Relaxed crystal structures

ZnWS4 (I222), relaxed in r2SCAN+rVV10:
{"group": "I222", "cell": {"a": 10.13, "b": 5.303, "c": 5.586}, "sites": [["W", "2a", 0, 0, 0], ["Zn", "2c", 0, 0, 0.5], ["S", "8k", 0.125, 0.2389, 0.2306]]}

PbWS4 (I41/a), relaxed in r2SCAN+rVV10:
{"group": "I4_1/a", "origin": 2, "cell": {"a": 6.224, "c": 15.561}, "sites": [["W", "4a", 0, 0.25, 0.125], ["Pb", "4b", 0, 0.25, 0.625], ["S", "16f", 0.1356, -0.0105, 0.2033]]}

NiWS4 (Ibam), relaxed in r2SCAN+rVV10:
{"group": "Ibam", "cell": {"a": 9.9, "b": 5.343, "c": 11.113}, "sites": [["W", "4a", 0, 0, 0.25], ["Ni", "4c", 0, 0, 0], ["S", "16k", 0.1221, 0.2275, 0.1269]]}

WS2 (P-6m2), relaxed in r2SCAN+rVV10:
{"group": "P-6m2", "cell": {"a": 3.168, "c": 6.833}, "sites": [["W", "1a", 0, 0, 0], ["S", "2h", "1/3", "2/3", 0.2288]]}
